Relaxed structures: Sc4CS3

In Sc4CS3, one S atom in 12 (site 2 of 2) was replaced by Cl or Se. All runs used one cell of 32 atoms, in which the atoms and the lattice relaxed.

Cl substituting for S (site 2 of 2) in Sc4CS3 (I4/mmm), 1 in 12, relaxed in r2SCAN:
{"group": "I-42m", "cell": {"a": 7.204, "c": 20.519}, "sites": [["C", "8i", 0.2475, 0.2475, 0.3749], ["Cl", "2b", 0, 0, 0.5], ["S", "2a", 0, 0, 0], ["S", "4c", 0, 0.5, 0], ["S", "4d", 0, 0.5, 0.25], ["S", "4e", 0, 0, 0.2487], ["S", "8i", 0.2486, 0.2486, 0.6236], ["Sc", "4e", 0, 0, 0.1248], ["Sc", "4e", 0, 0, 0.3709], ["Sc", "8h", 0, 0.5, 0.1249], ["Sc", "8i", 0.2415, 0.2415, 0.9829], ["Sc", "8i", 0.2496, 0.2496, 0.7662]]}

Cl substituting for S (site 2 of 2) in Sc4CS3 (I4/mmm), 1 in 12, relaxed in PBEsol:
{"group": "I-42m", "cell": {"a": 7.122, "c": 20.246}, "sites": [["C", "8i", 0.2477, 0.2477, 0.3749], ["Cl", "2b", 0, 0, 0.5], ["S", "2a", 0, 0, 0], ["S", "4c", 0, 0.5, 0], ["S", "4d", 0, 0.5, 0.25], ["S", "4e", 0, 0, 0.2487], ["S", "8i", 0.2488, 0.2488, 0.6237], ["Sc", "4e", 0, 0, 0.1248], ["Sc", "4e", 0, 0, 0.3712], ["Sc", "8h", 0, 0.5, 0.125], ["Sc", "8i", 0.2423, 0.2423, 0.9843], ["Sc", "8i", 0.2497, 0.2497, 0.7647]]}

Cl substituting for S (site 2 of 2) in Sc4CS3 (I4/mmm), 1 in 12, relaxed in HSE06:
{"group": "I-42m", "cell": {"a": 7.177, "c": 20.456}, "sites": [["C", "8i", 0.2468, 0.2468, 0.3749], ["Cl", "2b", 0, 0, 0.5], ["S", "2a", 0, 0, 0], ["S", "4c", 0, 0.5, 0], ["S", "4d", 0, 0.5, 0.25], ["S", "4e", 0, 0, 0.2485], ["S", "8i", 0.2485, 0.2485, 0.6237], ["Sc", "4e", 0, 0, 0.1245], ["Sc", "4e", 0, 0, 0.3708], ["Sc", "8h", 0, 0.5, 0.1248], ["Sc", "8i", 0.2406, 0.2406, 0.983], ["Sc", "8i", 0.2494, 0.2494, 0.7664]]}

Se substituting for S (site 2 of 2) in Sc4CS3 (I4/mmm), 1 in 12, relaxed in r2SCAN:
{"group": "I-42m", "cell": {"a": 7.223, "c": 20.618}, "sites": [["C", "8i", 0.2495, 0.2495, 0.8742], ["S", "2a", 0, 0, 0], ["S", "4c", 0, 0.5, 0], ["S", "4d", 0, 0.5, 0.25], ["S", "4e", 0, 0, 0.2491], ["S", "8i", 0.2498, 0.2498, 0.6253], ["Sc", "4e", 0, 0, 0.1257], ["Sc", "4e", 0, 0, 0.3719], ["Sc", "8h", 0, 0.5, 0.1256], ["Sc", "8i", 0.2448, 0.2448, 0.9815], ["Sc", "8i", 0.2495, 0.2495, 0.766], ["Se", "2b", 0, 0, 0.5]]}

Se substituting for S (site 2 of 2) in Sc4CS3 (I4/mmm), 1 in 12, relaxed in PBEsol:
{"group": "I-42m", "cell": {"a": 7.142, "c": 20.341}, "sites": [["C", "8i", 0.2497, 0.2497, 0.8743], ["S", "2a", 0, 0, 0], ["S", "4c", 0, 0.5, 0], ["S", "4d", 0, 0.5, 0.25], ["S", "4e", 0, 0, 0.2489], ["S", "8i", 0.2498, 0.2498, 0.6251], ["Sc", "4e", 0, 0, 0.1255], ["Sc", "4e", 0, 0, 0.3718], ["Sc", "8h", 0, 0.5, 0.1255], ["Sc", "8i", 0.2445, 0.2445, 0.9831], ["Sc", "8i", 0.2495, 0.2495, 0.7646], ["Se", "2b", 0, 0, 0.5]]}

Se substituting for S (site 2 of 2) in Sc4CS3 (I4/mmm), 1 in 12, relaxed in HSE06:
{"group": "I-42m", "cell": {"a": 7.195, "c": 20.555}, "sites": [["C", "8i", 0.2499, 0.2499, 0.8742], ["S", "2a", 0, 0, 0], ["S", "4c", 0, 0.5, 0], ["S", "4d", 0, 0.5, 0.25], ["S", "4e", 0, 0, 0.249], ["S", "8i", 0.2498, 0.2498, 0.6253], ["Sc", "4e", 0, 0, 0.1256], ["Sc", "4e", 0, 0, 0.3718], ["Sc", "8h", 0, 0.5, 0.1256], ["Sc", "8i", 0.2446, 0.2446, 0.9814], ["Sc", "8i", 0.2494, 0.2494, 0.7661], ["Se", "2b", 0, 0, 0.5]]}
